Relaxed crystal structures

NaMg2Au4 (I4/mmm), relaxed in r2SCAN:
{"group": "I4/mmm", "cell": {"a": 6.907, "c": 5.632}, "sites": [["Na", "2a", 0, 0, 0], ["Au", "8h", 0.2965, 0.2965, 0], ["Mg", "4d", 0, 0.5, 0.25]]}

KMg2Au4 (I4/mmm), relaxed in PBE:
{"group": "I4/mmm", "cell": {"a": 7.186, "c": 5.743}, "sites": [["K", "2a", 0, 0, 0], ["Au", "8h", 0.3029, 0.3029, 0], ["Mg", "4d", 0, 0.5, 0.25]]}

Li2CaAu4 (I4/mmm), relaxed in PBE:
{"group": "I4/mmm", "cell": {"a": 7.11, "c": 5.281}, "sites": [["Ca", "2a", 0, 0, 0], ["Au", "8h", 0.2986, 0.2986, 0], ["Li", "4d", 0, 0.5, 0.25]]}

Li2CaAu4 (I4/mmm), relaxed in r2SCAN:
{"group": "I4/mmm", "cell": {"a": 7.049, "c": 5.227}, "sites": [["Ca", "2a", 0, 0, 0], ["Au", "8h", 0.2988, 0.2988, 0], ["Li", "4d", 0, 0.5, 0.25]]}

Li2YAu4 (I4/mmm), relaxed in PBE:
{"group": "I4/mmm", "cell": {"a": 7.043, "c": 5.264}, "sites": [["Y", "2a", 0, 0, 0], ["Au", "8h", 0.2984, 0.2984, 0], ["Li", "4d", 0, 0.5, 0.25]]}

NaLi2Au4 (I4/mmm), relaxed in r2SCAN:
{"group": "I4/mmm", "cell": {"a": 6.931, "c": 5.223}, "sites": [["Na", "2a", 0, 0, 0], ["Au", "8h", 0.2958, 0.2958, 0], ["Li", "4d", 0, 0.5, 0.25]]}

KAu4Cd2 (I4/mmm), relaxed in r2SCAN:
{"group": "I4/mmm", "cell": {"a": 7.244, "c": 5.607}, "sites": [["K", "2a", 0, 0, 0], ["Au", "8h", 0.3057, 0.3057, 0], ["Cd", "4d", 0, 0.5, 0.25]]}

NaAu4Zn2 (I4/mmm), relaxed in PBE:
{"group": "I4/mmm", "cell": {"a": 6.913, "c": 5.369}, "sites": [["Na", "2a", 0, 0, 0], ["Au", "8h", 0.2962, 0.2962, 0], ["Zn", "4d", 0, 0.5, 0.25]]}

NaAu4Zn2 (I4/mmm), relaxed in r2SCAN:
{"group": "I4/mmm", "cell": {"a": 6.826, "c": 5.31}, "sites": [["Na", "2a", 0, 0, 0], ["Au", "8h", 0.2957, 0.2957, 0], ["Zn", "4d", 0, 0.5, 0.25]]}
